Relaxed structures: Hf5AgSn3

One point defect at a time was put into Hf5AgSn3: Hf-on-Ag antisite; Sn vacancy; Hf-on-Sn antisite. The perfect cell has 36 atoms. Its lattice was held, and the atoms relaxed.

A neutral Hf-on-Ag antisite in Hf5AgSn3 (P63/mcm), 36-atom cell, relaxed in r2SCAN:
{"group": "P-31m", "cell": {"a": 8.632, "c": 11.718}, "sites": [["Ag", "1b", 0, 0, 0.5], ["Ag", "2e", 0, 0, 0.2451], ["Hf", "1a", 0, 0, 0], ["Hf", "2c", "1/3", "2/3", 0], ["Hf", "2d", "1/3", "2/3", 0.5], ["Hf", "4h", "1/3", "2/3", 0.2485], ["Hf", "6k", 0, 0.2828, 0.6263], ["Hf", "6k", 0, 0.3017, 0.1268], ["Sn", "6k", 0, 0.3637, 0.8745], ["Sn", "6k", 0, 0.3786, 0.3775]]}

A neutral Hf-on-Ag antisite in Hf5AgSn3 (P63/mcm), 36-atom cell, relaxed in PBEsol:
{"group": "P-31m", "cell": {"a": 8.573, "c": 11.613}, "sites": [["Ag", "1b", 0, 0, 0.5], ["Ag", "2e", 0, 0, 0.2457], ["Hf", "1a", 0, 0, 0], ["Hf", "2c", "1/3", "2/3", 0], ["Hf", "2d", "1/3", "2/3", 0.5], ["Hf", "4h", "1/3", "2/3", 0.2485], ["Hf", "6k", 0, 0.2822, 0.6265], ["Hf", "6k", 0, 0.2992, 0.127], ["Sn", "6k", 0, 0.3656, 0.8747], ["Sn", "6k", 0, 0.3786, 0.3776]]}

A neutral Sn vacancy in Hf5AgSn3 (P63/mcm), 36-atom cell, relaxed in r2SCAN:
{"group": "Amm2", "cell": {"a": 11.718, "b": 14.951, "c": 8.632}, "sites": [["Ag", "4c", 0.1142, 0, 0.9361], ["Ag", "4c", 0.3451, 0, 0.0332], ["Hf", "2a", 0, 0, 0.4941], ["Hf", "2b", 0.5, 0, 0.7492], ["Hf", "4c", 0.2171, 0, 0.3019], ["Hf", "4d", 0, 0.1141, 0.1856], ["Hf", "4e", 0.5, 0.1356, 0.1312], ["Hf", "8f", 0.1283, 0.1765, 0.503], ["Hf", "8f", 0.2638, 0.1464, 0.864], ["Hf", "8f", 0.3749, 0.167, 0.509], ["Sn", "2b", 0.5, 0, 0.3921], ["Sn", "4c", 0.2471, 0, 0.6335], ["Sn", "4d", 0, 0.1753, 0.8191], ["Sn", "4e", 0.5, 0.1959, 0.8104], ["Sn", "8f", 0.2515, 0.1843, 0.1953]]}

A neutral Sn vacancy in Hf5AgSn3 (P63/mcm), 36-atom cell, relaxed in PBEsol:
{"group": "Amm2", "cell": {"a": 11.613, "b": 14.849, "c": 8.573}, "sites": [["Ag", "4c", 0.1551, 0, 0.0328], ["Ag", "4c", 0.3856, 0, 0.9355], ["Hf", "2a", 0, 0, 0.7506], ["Hf", "2b", 0.5, 0, 0.4983], ["Hf", "4c", 0.2838, 0, 0.3017], ["Hf", "4d", 0, 0.1353, 0.1315], ["Hf", "4e", 0.5, 0.1141, 0.1848], ["Hf", "8f", 0.1255, 0.1669, 0.5088], ["Hf", "8f", 0.2369, 0.1468, 0.8639], ["Hf", "8f", 0.3721, 0.1758, 0.5026], ["Sn", "2a", 0, 0, 0.3927], ["Sn", "4c", 0.252, 0, 0.6342], ["Sn", "4d", 0, 0.1958, 0.8103], ["Sn", "4e", 0.5, 0.1744, 0.8194], ["Sn", "8f", 0.2489, 0.1841, 0.1948]]}

A neutral Hf-on-Sn antisite in Hf5AgSn3 (P63/mcm), 36-atom cell, relaxed in r2SCAN:
{"group": "Amm2", "cell": {"a": 11.718, "b": 14.951, "c": 8.632}, "sites": [["Ag", "4c", 0.1195, 0, 0.0178], ["Ag", "4c", 0.3749, 0, 0.9958], ["Hf", "2a", 0, 0, 0.3789], ["Hf", "2a", 0, 0, 0.7207], ["Hf", "2b", 0.5, 0, 0.7096], ["Hf", "4c", 0.2533, 0, 0.2807], ["Hf", "4d", 0, 0.1472, 0.1523], ["Hf", "4e", 0.5, 0.1421, 0.1397], ["Hf", "8f", 0.1249, 0.1683, 0.4994], ["Hf", "8f", 0.2504, 0.1394, 0.8545], ["Hf", "8f", 0.3764, 0.1657, 0.4997], ["Sn", "2b", 0.5, 0, 0.3735], ["Sn", "4c", 0.2416, 0, 0.6142], ["Sn", "4d", 0, 0.184, 0.8172], ["Sn", "4e", 0.5, 0.189, 0.8101], ["Sn", "8f", 0.2536, 0.1903, 0.1868]]}

A neutral Hf-on-Sn antisite in Hf5AgSn3 (P63/mcm), 36-atom cell, relaxed in PBEsol:
{"group": "Amm2", "cell": {"a": 11.613, "b": 14.849, "c": 8.573}, "sites": [["Ag", "4c", 0.1252, 0, 0.9962], ["Ag", "4c", 0.3802, 0, 0.016], ["Hf", "2a", 0, 0, 0.7103], ["Hf", "2b", 0.5, 0, 0.3794], ["Hf", "2b", 0.5, 0, 0.7201], ["Hf", "4c", 0.2473, 0, 0.2809], ["Hf", "4d", 0, 0.142, 0.1395], ["Hf", "4e", 0.5, 0.1462, 0.1528], ["Hf", "8f", 0.1238, 0.1657, 0.4996], ["Hf", "8f", 0.2496, 0.1395, 0.8548], ["Hf", "8f", 0.3749, 0.1681, 0.4992], ["Sn", "2a", 0, 0, 0.3735], ["Sn", "4c", 0.2573, 0, 0.6153], ["Sn", "4d", 0, 0.1889, 0.8101], ["Sn", "4e", 0.5, 0.1843, 0.8173], ["Sn", "8f", 0.2466, 0.1901, 0.1866]]}
